Relaxed structures from a DFT study of interstitial H at the quadruple Shockley stacking fault (4,4) on (0001) in SiC (P63mc); 4H polytype

They can include metastable forms, forms that only their symmetry keeps from distorting, and reference structures, such as a clean host or a free molecule. Many lattices were held, and may come from another functional. Learned potentials proposed many of the starting structures, and made any amorphous part.

A periodic cell with the fault and a point defect at one site (144 C, 1 H and 144 Si atoms, charge +1), relaxed in r2SCAN:
289
Lattice="9.2277 -5.3276 0 0 10.6552 0 0 0 30.1986" pbc="T T T"
Si 6.148 0 -0.002
Si 9.223 -0.002 -0.001
Si 4.611 2.663 0
Si 3.074 5.325 -0.002
Si 4.61 7.989 -0.001
H 0.968 0.609 1.755
C 7.66 -2.644 1.891
C 0.036 0.011 1.853
C 3.065 -0.01 1.902
C 6.148 0.013 1.895
C 9.224 -0.002 1.897
C 1.522 2.661 1.904
C 4.611 2.664 1.896
C 7.703 2.683 1.895
C 3.083 5.32 1.895
C 6.171 5.333 1.895
C 1.541 7.958 1.891
C 4.61 7.991 1.896
Si 4.621 -0.888 2.528
Si 7.679 -0.866 2.528
Si 3.08 1.778 2.537
Si 6.15 1.785 2.527
Si 9.225 1.766 2.53
Si 1.54 4.449 2.529
Si 4.618 4.436 2.527
Si 7.672 4.435 2.549
Si 3.087 7.086 2.528
Si 6.138 7.108 2.531
Si 9.169 -3.435 2.578
Si 1.601 9.668 2.568
C 6.149 -3.55 4.411
C 9.219 -3.548 4.423
C 4.613 -0.887 4.41
C 7.687 -0.885 4.411
C 3.075 1.777 4.412
C 6.153 1.78 4.409
C 9.227 1.775 4.411
C 1.538 4.44 4.411
C 4.616 4.44 4.408
C 7.701 4.448 4.41
C 3.076 7.101 4.41
C 1.537 9.76 4.419
Si 1.542 0.89 5.049
Si 6.15 3.552 5.049
Si 6.15 -1.774 5.051
Si 9.226 -1.761 5.06
Si 4.615 0.889 5.05
Si 7.687 0.89 5.052
Si 3.077 3.554 5.05
Si 1.538 6.216 5.051
Si 4.612 6.214 5.052
Si 7.679 6.22 5.06
Si -0.001 8.871 5.058
Si 3.086 8.873 5.058
C 3.075 -1.776 6.939
C 6.151 -1.776 6.936
C 9.226 -1.774 6.94
C 1.535 0.887 6.932
C 4.613 0.888 6.935
C 7.688 0.888 6.936
C 3.075 3.552 6.935
C 6.153 3.553 6.933
C 9.226 3.551 6.938
C 1.537 6.216 6.936
C 4.612 6.215 6.937
C 7.687 6.216 6.938
Si 9.226 -3.552 7.569
Si 4.614 -0.887 7.569
Si 7.687 -0.887 7.57
Si 3.075 1.776 7.566
Si 6.151 1.776 7.568
Si 9.226 1.774 7.57
Si 1.538 4.441 7.57
Si 4.613 4.44 7.568
Si 7.688 4.439 7.571
Si 3.074 7.103 7.57
Si 6.149 7.104 7.57
Si 1.536 9.767 7.569
C 9.226 -3.552 9.447
C 1.536 -0.888 9.448
C 4.612 -0.888 9.448
C 7.688 -0.888 9.449
C 3.073 1.776 9.446
C 6.15 1.776 9.447
C 9.226 1.775 9.449
C 1.536 4.44 9.448
C 4.612 4.439 9.447
C 7.688 4.44 9.448
C 3.074 7.103 9.449
C 6.149 7.103 9.448
Si 7.687 -2.664 10.08
Si 3.074 0 10.079
Si 6.15 0 10.08
Si 9.226 0 10.08
Si 1.536 2.664 10.08
Si 4.612 2.664 10.079
Si 7.687 2.663 10.08
Si 3.074 5.327 10.08
Si 6.149 5.327 10.08
Si 9.225 5.327 10.08
Si 1.536 7.991 10.08
Si 4.612 7.992 10.08
C 9.226 -5.328 11.961
C 4.612 -2.664 11.962
C 7.688 -2.664 11.961
C 3.074 0 11.961
C 6.15 0 11.962
C 9.226 0 11.962
C 1.536 2.663 11.961
C 4.612 2.664 11.961
C 7.688 2.664 11.961
C 3.074 5.328 11.962
C 6.15 5.328 11.961
C 1.536 7.992 11.962
Si 3.074 -1.776 12.591
Si 6.15 -1.776 12.591
Si 9.226 -1.776 12.591
Si 1.536 0.888 12.591
Si 4.612 0.888 12.59
Si 7.688 0.888 12.591
Si 3.074 3.552 12.59
Si 6.15 3.552 12.59
Si 9.226 3.552 12.591
Si 1.536 6.216 12.591
Si 4.612 6.216 12.591
Si 7.688 6.215 12.591
C 3.074 -1.776 14.474
C 6.15 -1.776 14.473
C 9.226 -1.776 14.474
C 1.536 0.888 14.474
C 4.612 0.888 14.473
C 7.688 0.887 14.474
C 3.074 3.551 14.473
C 6.15 3.551 14.473
C 9.226 3.552 14.473
C 1.536 6.215 14.474
C 4.612 6.215 14.474
C 7.688 6.215 14.474
Si 9.226 -3.552 15.106
Si 4.612 -0.888 15.106
Si 7.688 -0.889 15.106
Si 3.074 1.776 15.106
Si 6.15 1.775 15.106
Si 9.226 1.776 15.106
Si 1.536 4.439 15.106
Si 4.612 4.439 15.105
Si 7.688 4.439 15.106
Si 3.074 7.103 15.106
Si 6.15 7.103 15.106
Si 1.536 9.767 15.106
C 9.225 -3.552 16.997
C 4.612 -0.888 16.997
C 7.687 -0.889 16.997
C 3.074 1.775 16.997
C 6.15 1.775 16.997
C 9.226 1.775 16.997
C 1.536 4.439 16.997
C 4.612 4.439 16.996
C 7.688 4.439 16.997
C 3.074 7.103 16.997
C 6.15 7.103 16.997
C 1.536 9.767 16.997
Si 6.149 -1.776 17.621
Si 9.226 -1.776 17.62
Si 1.536 0.888 17.62
Si 4.612 0.888 17.621
Si 7.688 0.887 17.62
Si 3.074 3.551 17.62
Si 6.15 3.551 17.62
Si 9.225 3.551 17.62
Si 1.536 6.215 17.621
Si 4.612 6.215 17.62
Si 7.687 6.215 17.62
Si 3.074 8.879 17.62
C 6.149 -1.777 19.508
C 9.225 -1.777 19.508
C 1.535 0.887 19.508
C 4.611 0.887 19.508
C 7.687 0.887 19.508
C 3.074 3.551 19.508
C 6.149 3.551 19.508
C 9.225 3.551 19.508
C 1.535 6.215 19.508
C 4.612 6.215 19.508
C 7.687 6.215 19.508
C 3.073 8.878 19.508
Si 7.687 -2.665 20.132
Si 3.073 -0.001 20.132
Si 6.149 -0.001 20.132
Si 9.225 -0.001 20.131
Si 1.536 2.663 20.132
Si 4.611 2.663 20.132
Si 7.687 2.663 20.132
Si 3.073 5.327 20.132
Si 6.149 5.327 20.132
Si 9.225 5.327 20.131
Si 1.535 7.99 20.132
Si 4.611 7.991 20.132
C 7.688 -2.665 22.022
C 3.074 -0.001 22.022
C 6.15 -0.001 22.022
C 9.225 -0.001 22.022
C 1.536 2.663 22.022
C 4.612 2.663 22.022
C 7.688 2.663 22.022
C 3.074 5.327 22.022
C 6.15 5.327 22.022
C 9.226 5.327 22.022
C 1.536 7.991 22.022
C 4.611 7.991 22.022
Si 9.225 -3.553 22.643
Si 4.612 -0.888 22.643
Si 7.687 -0.889 22.643
Si 3.074 1.775 22.644
Si 6.15 1.775 22.643
Si 9.225 1.774 22.643
Si 1.536 4.439 22.643
Si 4.611 4.439 22.643
Si 7.688 4.439 22.643
Si 3.074 7.102 22.643
Si 6.149 7.103 22.643
Si 1.536 9.767 22.643
C 9.225 -3.552 24.535
C 4.612 -0.888 24.535
C 7.687 -0.889 24.535
C 3.073 1.775 24.536
C 6.149 1.774 24.534
C 9.226 1.774 24.534
C 1.536 4.439 24.535
C 4.611 4.439 24.534
C 7.687 4.439 24.535
C 3.074 7.103 24.535
C 6.149 7.103 24.534
C 1.536 9.767 24.535
Si 6.149 -1.776 25.16
Si 9.225 -1.776 25.159
Si 1.536 0.887 25.159
Si 4.611 0.887 25.161
Si 7.687 0.887 25.159
Si 6.148 3.55 25.156
Si 9.225 3.55 25.157
Si 3.073 3.551 25.161
Si 1.536 6.214 25.16
Si 4.611 6.214 25.159
Si 7.686 6.215 25.157
Si 3.074 8.878 25.158
C 6.149 -1.777 27.059
C 9.225 -1.775 27.058
C 1.535 0.886 27.059
C 4.61 0.886 27.061
C 7.686 0.887 27.058
C 3.073 3.55 27.061
C 6.146 3.548 27.054
C 9.224 3.549 27.056
C 1.536 6.214 27.059
C 4.611 6.214 27.058
C 7.686 6.215 27.056
C 3.075 8.877 27.057
Si 9.223 -3.549 27.666
Si 4.612 -0.89 27.676
Si 7.686 -0.888 27.675
Si 3.073 1.774 27.678
Si 6.149 1.774 27.676
Si 9.225 1.773 27.673
Si 1.535 4.439 27.676
Si 4.61 4.438 27.675
Si 7.681 4.435 27.659
Si 3.074 7.101 27.675
Si 6.148 7.103 27.674
Si 1.538 9.763 27.665
C 9.22 -3.554 29.566
C 4.61 -0.891 29.571
C 7.686 -0.888 29.569
C 3.07 1.773 29.576
C 6.148 1.775 29.571
C 9.224 1.773 29.569
C 1.534 4.439 29.571
C 4.611 4.438 29.57
C 7.673 4.43 29.555
C 3.074 7.1 29.569
C 6.147 7.102 29.569
C 1.534 9.76 29.564
Si 9.205 5.311 30.115
Si 7.68 -2.661 30.188
Si 3.075 -0.006 30.193
Si 1.532 2.667 30.192
Si 7.687 2.659 30.192
Si 6.145 5.328 30.192
Si 1.536 7.981 30.189

A periodic cell with the fault and a point defect at one site (144 C, 1 H and 144 Si atoms, charge +1), relaxed in r2SCAN:
289
Lattice="9.2277 -5.3276 0 0 10.6552 0 0 0 30.1986" pbc="T T T"
Si 7.68 -2.666 -0.003
Si 6.147 -0.005 -0.003
Si 9.22 -0.002 0
Si 7.685 2.661 -0.001
Si 3.069 5.326 -0.003
Si 6.146 5.325 -0.001
Si 1.531 7.985 -0.002
Si 4.608 7.986 0
C 7.679 -2.667 1.895
C 3.066 -0.031 1.882
C 6.147 -0.006 1.896
C 9.222 -0.005 1.899
C 1.508 2.668 1.884
C 4.598 2.655 1.892
C 7.68 2.659 1.899
C 3.068 5.326 1.896
C 6.143 5.321 1.899
C 9.219 5.323 1.895
C 1.529 7.984 1.896
C 4.607 7.989 1.899
Si 3.021 1.741 2.332
Si 9.204 -3.559 2.515
Si 4.619 -0.897 2.524
Si 7.686 -0.893 2.523
Si 6.153 1.762 2.52
Si 9.22 1.771 2.522
Si 1.533 4.448 2.524
Si 4.602 4.449 2.52
Si 7.68 4.434 2.523
Si 3.069 7.103 2.523
Si 6.144 7.1 2.522
Si 1.519 9.751 2.515
H 3.865 2.27 3.766
C 6.155 -3.553 4.409
C 1.546 -0.882 4.401
C 4.615 -0.895 4.414
C 7.689 -0.888 4.411
C 0.006 1.781 4.401
C 6.147 1.771 4.416
C 1.532 4.445 4.414
C 4.606 4.438 4.416
C 7.687 4.439 4.41
C 0 7.109 4.409
C 3.075 7.104 4.411
C 3.123 1.802 4.452
Si 1.515 0.878 5.027
Si 7.697 0.889 5.05
Si 9.225 3.555 5.047
Si 4.617 6.222 5.05
Si 7.689 6.213 5.047
Si 6.159 -1.783 5.05
Si 9.223 -1.77 5.05
Si 4.665 0.84 5.107
Si 3.058 3.624 5.113
Si 6.153 3.553 5.057
Si 1.534 6.227 5.051
Si 3.078 8.875 5.05
C 7.696 -4.438 6.934
C 3.08 -1.775 6.937
C 6.155 -1.775 6.938
C 1.555 0.899 6.911
C 7.694 0.891 6.938
C 0.002 3.556 6.937
C 6.153 3.553 6.943
C 1.539 6.219 6.939
C 4.618 6.218 6.938
C 0.004 8.885 6.934
C 4.624 0.883 6.965
C 3.076 3.564 6.968
Si 6.157 -3.55 7.57
Si 1.545 -0.886 7.562
Si 4.618 -0.898 7.583
Si 7.691 -0.885 7.571
Si 0.004 1.782 7.562
Si 3.083 1.78 7.578
Si 6.164 1.78 7.582
Si 1.53 4.45 7.584
Si 4.624 4.449 7.583
Si 7.694 4.443 7.57
Si 0.003 7.109 7.57
Si 3.079 7.104 7.571
C 6.155 -3.551 9.45
C 1.541 -0.882 9.443
C 0.006 1.777 9.444
C 0.002 7.107 9.45
C 4.616 -0.89 9.457
C 7.692 -0.886 9.45
C 3.078 1.778 9.452
C 6.156 1.778 9.457
C 1.537 4.444 9.458
C 4.617 4.443 9.457
C 7.692 4.442 9.45
C 3.078 7.105 9.451
Si 4.617 -2.665 10.086
Si 7.693 -2.662 10.08
Si 0.003 0.002 10.081
Si 3.078 0.001 10.085
Si 6.155 0.001 10.086
Si 1.539 2.666 10.085
Si 4.617 2.666 10.087
Si 7.693 2.667 10.086
Si -0.001 5.332 10.086
Si 3.077 5.331 10.087
Si 6.156 5.33 10.086
Si 1.54 7.995 10.08
C 4.615 -2.664 11.966
C 7.692 -2.663 11.962
C 0.002 0.002 11.962
C 3.077 0.001 11.965
C 6.153 0.001 11.966
C 1.539 2.665 11.965
C 4.615 2.665 11.966
C 7.691 2.666 11.966
C 0 5.33 11.966
C 3.077 5.329 11.966
C 6.154 5.329 11.966
C 1.539 7.994 11.962
Si 7.692 -4.438 12.594
Si 3.077 -1.775 12.595
Si 6.153 -1.776 12.595
Si 1.539 0.889 12.595
Si 4.615 0.889 12.595
Si 7.69 0.89 12.597
Si 0.001 3.553 12.595
Si 3.076 3.553 12.596
Si 6.153 3.553 12.596
Si 1.538 6.218 12.595
Si 4.615 6.216 12.596
Si 0.002 8.881 12.594
C 7.69 -4.439 14.476
C 3.076 -1.776 14.476
C 6.152 -1.776 14.477
C 1.538 0.888 14.476
C 4.614 0.888 14.477
C 7.689 0.889 14.478
C 0 3.552 14.476
C 3.076 3.552 14.477
C 6.152 3.552 14.477
C 1.538 6.217 14.476
C 4.614 6.216 14.478
C 0 8.88 14.476
Si 6.152 -3.552 15.11
Si 1.538 -0.888 15.11
Si 4.614 -0.888 15.11
Si 7.689 -0.888 15.11
Si 0 1.776 15.11
Si 3.075 1.776 15.11
Si 6.151 1.776 15.11
Si 1.537 4.44 15.11
Si 4.614 4.44 15.11
Si 7.69 4.44 15.11
Si 0 7.104 15.11
Si 3.076 7.104 15.11
C 6.151 -3.552 17
C 9.227 -3.552 17
C 1.537 -0.888 17
C 4.613 -0.888 16.999
C 7.689 -0.888 17
C 3.075 1.776 16.999
C 6.151 1.776 17
C 9.227 1.776 17
C 1.537 4.44 17
C 4.613 4.439 17
C 7.689 4.439 17
C 3.075 7.104 17
Si 3.075 -1.776 17.625
Si 6.151 -1.776 17.625
Si 1.537 0.888 17.625
Si 4.613 0.888 17.625
Si 7.689 0.888 17.624
Si -0.001 3.551 17.624
Si 3.075 3.552 17.625
Si 6.15 3.551 17.625
Si 9.227 3.552 17.624
Si 1.537 6.216 17.624
Si 4.613 6.215 17.624
Si 7.689 6.215 17.624
C 6.15 -1.777 19.511
C 9.226 -1.777 19.511
C 1.536 0.887 19.511
C 4.612 0.887 19.511
C 7.688 0.887 19.511
C 3.074 3.551 19.511
C 6.15 3.551 19.511
C 9.226 3.551 19.511
C 1.536 6.215 19.511
C 4.612 6.215 19.511
C 7.688 6.215 19.511
C 3.074 8.879 19.511
Si 7.688 -2.665 20.135
Si 3.074 -0.001 20.136
Si 6.15 -0.001 20.135
Si 9.226 -0.001 20.136
Si 1.536 2.663 20.136
Si 4.612 2.663 20.136
Si 7.688 2.663 20.136
Si 3.074 5.327 20.135
Si 6.15 5.327 20.136
Si 9.226 5.327 20.135
Si 1.536 7.991 20.135
Si 4.612 7.991 20.135
C 7.687 -2.665 22.024
C 3.073 -0.001 22.025
C 6.149 -0.001 22.024
C 9.225 -0.001 22.024
C 1.535 2.663 22.025
C 4.612 2.663 22.025
C 7.687 2.663 22.024
C 3.073 5.326 22.024
C 6.149 5.327 22.024
C 9.225 5.327 22.024
C 1.536 7.99 22.024
C 4.611 7.99 22.024
Si 9.225 -3.553 22.646
Si 4.611 -0.889 22.646
Si 7.687 -0.889 22.646
Si 3.073 1.775 22.646
Si 6.149 1.775 22.646
Si 9.225 1.775 22.646
Si 1.535 4.439 22.647
Si 4.611 4.439 22.646
Si 7.687 4.438 22.646
Si 3.073 7.102 22.646
Si 6.149 7.102 22.646
Si 1.535 9.766 22.646
C 9.224 -3.554 24.537
C 4.611 -0.89 24.537
C 7.686 -0.89 24.537
C 3.072 1.774 24.537
C 6.149 1.774 24.537
C 9.224 1.774 24.537
C 1.534 4.438 24.537
C 4.61 4.438 24.537
C 7.686 4.438 24.537
C 3.072 7.102 24.537
C 6.148 7.102 24.537
C 1.534 9.765 24.537
Si 6.149 -1.778 25.162
Si 9.224 -1.778 25.162
Si 1.534 0.886 25.161
Si 4.61 0.886 25.161
Si 7.686 0.886 25.162
Si 3.072 3.55 25.161
Si 6.148 3.55 25.162
Si 9.223 3.55 25.162
Si 1.534 6.214 25.162
Si 4.61 6.214 25.162
Si 7.685 6.213 25.162
Si 3.072 8.877 25.162
C 6.148 -1.779 27.06
C 9.223 -1.778 27.059
C 1.532 0.885 27.059
C 4.609 0.885 27.06
C 7.685 0.885 27.06
C 3.071 3.55 27.06
C 6.147 3.549 27.06
C 9.222 3.549 27.059
C 1.533 6.215 27.06
C 4.609 6.214 27.06
C 7.684 6.212 27.059
C 3.071 8.877 27.059
Si 9.22 -3.555 27.673
Si 4.611 -0.892 27.674
Si 7.685 -0.891 27.677
Si 3.07 1.773 27.672
Si 6.148 1.773 27.675
Si 9.222 1.773 27.678
Si 1.532 4.44 27.674
Si 4.609 4.438 27.675
Si 7.684 4.437 27.677
Si 3.071 7.102 27.678
Si 6.146 7.101 27.678
Si 1.531 9.763 27.673
C 9.217 -3.556 29.566
C 4.611 -0.894 29.567
C 7.684 -0.891 29.571
C 3.068 1.771 29.573
C 6.148 1.772 29.57
C 9.221 1.772 29.572
C 1.531 4.441 29.568
C 4.608 4.439 29.57
C 7.683 4.436 29.571
C 3.07 7.1 29.571
C 6.145 7.1 29.572
C 1.528 9.761 29.566
Si 3.069 -0.019 30.171
Si 1.518 2.667 30.172
Si 4.614 2.664 30.178
Si 9.219 5.323 30.194

A periodic cell with the fault and a point defect at one site (144 C, 1 H and 144 Si atoms, charge +1), relaxed in r2SCAN:
289
Lattice="9.2277 -5.3276 0 0 10.6552 0 0 0 30.1986" pbc="T T T"
Si 7.692 -2.667 0.007
Si 3.079 -0.003 0.006
Si 6.155 -0.003 0.006
Si 1.541 2.661 0.007
Si 4.617 2.661 0.007
Si 7.693 2.661 0.006
Si 0.003 5.324 0.007
Si 3.079 5.324 0.006
Si 6.155 5.324 0.007
Si 1.541 7.988 0.006
Si 4.617 7.988 0.006
Si 0.003 10.652 0.007
C 4.619 -2.667 1.902
C 7.694 -2.667 1.902
C 0.005 -0.003 1.902
C 3.081 -0.004 1.902
C 6.156 -0.003 1.902
C 1.543 2.66 1.903
C 4.619 2.661 1.902
C 7.695 2.661 1.902
C 0.004 5.324 1.902
C 3.081 5.324 1.902
C 6.157 5.324 1.902
C 1.543 7.988 1.902
Si 6.157 -3.555 2.521
Si 1.543 -0.892 2.52
Si 4.619 -0.892 2.52
Si 7.694 -0.891 2.52
Si 0.005 1.772 2.52
Si 3.081 1.772 2.52
Si 6.157 1.773 2.52
Si 1.543 4.437 2.52
Si 4.619 4.437 2.52
Si 7.695 4.436 2.521
Si 0.005 7.101 2.52
Si 3.081 7.1 2.52
C 6.158 -3.555 4.413
C 1.544 -0.892 4.412
C 4.62 -0.892 4.412
C 7.695 -0.891 4.412
C 0.006 1.773 4.413
C 3.083 1.772 4.412
C 6.159 1.773 4.412
C 1.544 4.438 4.412
C 4.621 4.437 4.412
C 7.696 4.437 4.413
C 0.006 7.101 4.412
C 3.083 7.101 4.412
Si 7.695 -4.443 5.036
Si 3.083 -1.779 5.037
Si 6.158 -1.779 5.038
Si 1.545 0.883 5.033
Si 4.623 0.883 5.033
Si 7.697 0.885 5.037
Si 0.005 3.55 5.033
Si 3.084 3.55 5.032
Si 6.159 3.549 5.038
Si 1.544 6.216 5.033
Si 4.621 6.213 5.038
Si 0.006 8.876 5.038
C 7.696 -4.443 6.937
C 3.084 -1.778 6.936
C 6.159 -1.779 6.938
C 1.547 0.884 6.934
C 4.628 0.882 6.932
C 7.699 0.885 6.936
C 3.085 3.55 6.933
C 6.161 3.549 6.937
C 0.007 3.551 6.934
C 1.546 6.219 6.932
C 4.622 6.214 6.937
C 0.008 8.877 6.938
Si 0.004 1.771 7.537
Si 3.093 1.768 7.529
Si 1.546 4.448 7.529
Si 6.159 -3.553 7.557
Si 1.546 -0.894 7.554
Si 4.622 -0.892 7.557
Si 7.695 -0.889 7.554
Si 6.163 1.774 7.554
Si 4.625 4.439 7.553
Si 7.698 4.436 7.557
Si 0.007 7.102 7.557
Si 3.086 7.104 7.555
C 1.547 -0.894 9.449
C 7.695 -0.888 9.448
C 0.019 1.779 9.445
C 3.106 1.765 9.436
C 6.163 1.773 9.448
C 4.624 4.439 9.447
C 1.55 4.459 9.436
C 3.085 7.104 9.448
C 6.163 -3.554 9.451
C 4.62 -0.89 9.451
C 7.7 4.439 9.451
C 0.008 7.099 9.451
Si 1.596 2.689 9.904
Si 4.622 -2.666 10.076
Si 7.689 -2.656 10.074
Si 3.081 -0.015 10.078
Si 6.156 -0.001 10.077
Si 9.224 0.001 10.078
Si 4.637 2.665 10.069
Si 7.698 2.661 10.077
Si 3.095 5.336 10.069
Si 6.162 5.326 10.077
Si 1.545 7.985 10.077
Si 0.013 10.64 10.074
H 0.716 2.199 11.332
C 7.694 -2.666 11.972
C 3.081 -0.013 11.971
C 6.151 -0.007 11.966
C 9.226 0 11.97
C 1.488 2.628 12.011
C 4.604 2.652 11.957
C 7.685 2.658 11.965
C 3.067 5.315 11.957
C 6.153 5.321 11.965
C 1.538 7.984 11.966
C 4.613 7.98 11.965
C 0.007 10.649 11.972
Si 6.143 -1.782 12.601
Si 4.617 0.876 12.601
Si 7.681 0.888 12.601
Si 6.151 3.547 12.597
Si 9.224 3.537 12.601
Si 3.097 3.558 12.581
Si 1.536 6.214 12.601
Si 4.615 6.206 12.597
Si 7.687 6.207 12.606
Si 3.078 8.861 12.601
Si 9.172 -1.731 12.662
Si 1.555 0.808 12.66
C 6.146 -1.785 14.483
C 9.215 -1.779 14.511
C 1.535 0.868 14.51
C 4.61 0.879 14.482
C 7.684 0.879 14.484
C 3.054 3.532 14.458
C 6.145 3.542 14.478
C 9.223 3.541 14.483
C 1.534 6.207 14.482
C 4.608 6.204 14.478
C 7.686 6.206 14.484
C 3.072 8.868 14.484
Si 9.217 -3.565 15.132
Si 4.608 -0.898 15.122
Si 7.672 -0.89 15.136
Si 3.076 1.762 15.125
Si 6.147 1.768 15.121
Si 9.222 1.766 15.122
Si 1.532 4.436 15.126
Si 4.606 4.428 15.111
Si 7.684 4.429 15.121
Si 3.072 7.093 15.121
Si 6.145 7.093 15.121
Si 1.533 9.744 15.135
C 9.223 -3.561 17.012
C 4.608 -0.897 17.008
C 7.682 -0.896 17.015
C 3.072 1.768 17.008
C 6.147 1.767 17.007
C 9.223 1.766 17.008
C 1.535 4.431 17.008
C 4.605 4.428 16.999
C 7.685 4.43 17.007
C 3.072 7.094 17.007
C 6.147 7.094 17.007
C 1.533 9.755 17.015
Si 6.145 -1.786 17.642
Si 9.223 -1.784 17.641
Si 1.534 0.878 17.641
Si 4.611 0.879 17.639
Si 7.685 0.881 17.642
Si 3.071 3.543 17.64
Si 6.146 3.542 17.636
Si 9.222 3.541 17.641
Si 1.534 6.208 17.639
Si 4.608 6.205 17.636
Si 7.684 6.205 17.64
Si 3.073 8.869 17.642
C 6.148 -1.785 19.521
C 9.225 -1.783 19.52
C 1.535 0.88 19.52
C 4.611 0.88 19.519
C 7.686 0.881 19.521
C 3.073 3.544 19.519
C 6.147 3.544 19.517
C 9.223 3.544 19.521
C 1.535 6.208 19.519
C 4.61 6.206 19.517
C 7.686 6.207 19.52
C 3.073 8.871 19.521
Si 4.611 2.656 20.15
Si 3.073 5.32 20.15
Si 6.148 5.32 20.15
Si 7.687 -2.672 20.151
Si 3.073 -0.008 20.151
Si 6.149 -0.008 20.151
Si 9.225 -0.007 20.151
Si 1.535 2.656 20.151
Si 7.686 2.657 20.151
Si 9.224 5.32 20.151
Si 1.535 7.984 20.151
Si 4.611 7.982 20.151
C 7.688 -2.67 22.033
C 3.074 -0.006 22.033
C 6.15 -0.006 22.033
C 9.226 -0.006 22.033
C 1.537 2.658 22.033
C 4.612 2.658 22.032
C 7.688 2.658 22.033
C 3.074 5.321 22.032
C 6.15 5.321 22.032
C 9.226 5.322 22.033
C 1.536 7.985 22.033
C 4.612 7.985 22.033
Si 9.226 -3.558 22.661
Si 4.613 -0.894 22.661
Si 7.688 -0.894 22.661
Si 3.075 1.77 22.661
Si 6.15 1.77 22.661
Si 9.226 1.77 22.661
Si 1.537 4.434 22.661
Si 4.613 4.434 22.661
Si 7.688 4.434 22.661
Si 3.074 7.097 22.661
Si 6.151 7.097 22.661
Si 1.537 9.761 22.661
C 4.614 -0.893 24.545
C 7.69 -0.893 24.545
C 0 1.771 24.545
C 3.076 1.771 24.545
C 6.152 1.771 24.545
C 1.538 4.435 24.545
C 4.614 4.435 24.544
C 7.69 4.435 24.545
C 0 7.099 24.545
C 3.076 7.099 24.545
C 6.152 7.099 24.545
C 1.538 9.763 24.545
Si 6.152 -1.781 25.176
Si 1.538 0.884 25.176
Si 4.614 0.883 25.176
Si 7.69 0.883 25.176
Si 0 3.547 25.176
Si 3.076 3.547 25.176
Si 6.152 3.547 25.176
Si 1.538 6.211 25.176
Si 4.614 6.211 25.176
Si 7.69 6.211 25.176
Si 0 8.875 25.176
Si 3.076 8.875 25.176
C 6.153 -1.78 27.067
C 1.539 0.885 27.068
C 4.615 0.884 27.068
C 7.691 0.884 27.067
C 0.001 3.548 27.068
C 3.077 3.548 27.068
C 6.153 3.548 27.067
C 1.539 6.212 27.068
C 4.615 6.212 27.067
C 7.691 6.212 27.068
C 0.001 8.876 27.067
C 3.077 8.876 27.068
Si 4.615 -0.892 27.69
Si 7.691 -0.892 27.69
Si 0.001 1.772 27.69
Si 3.077 1.772 27.69
Si 6.153 1.772 27.69
Si 1.539 4.436 27.69
Si 4.615 4.436 27.69
Si 7.691 4.436 27.69
Si 0.001 7.1 27.69
Si 3.077 7.1 27.69
Si 6.153 7.1 27.69
Si 1.539 9.764 27.69
C 4.617 -0.891 29.577
C 7.692 -0.891 29.577
C 0.003 1.773 29.578
C 3.079 1.773 29.578
C 6.155 1.773 29.577
C 1.541 4.437 29.578
C 4.617 4.437 29.578
C 7.692 4.437 29.577
C 0.003 7.1 29.578
C 3.079 7.1 29.577
C 6.154 7.1 29.577
C 1.541 9.764 29.578
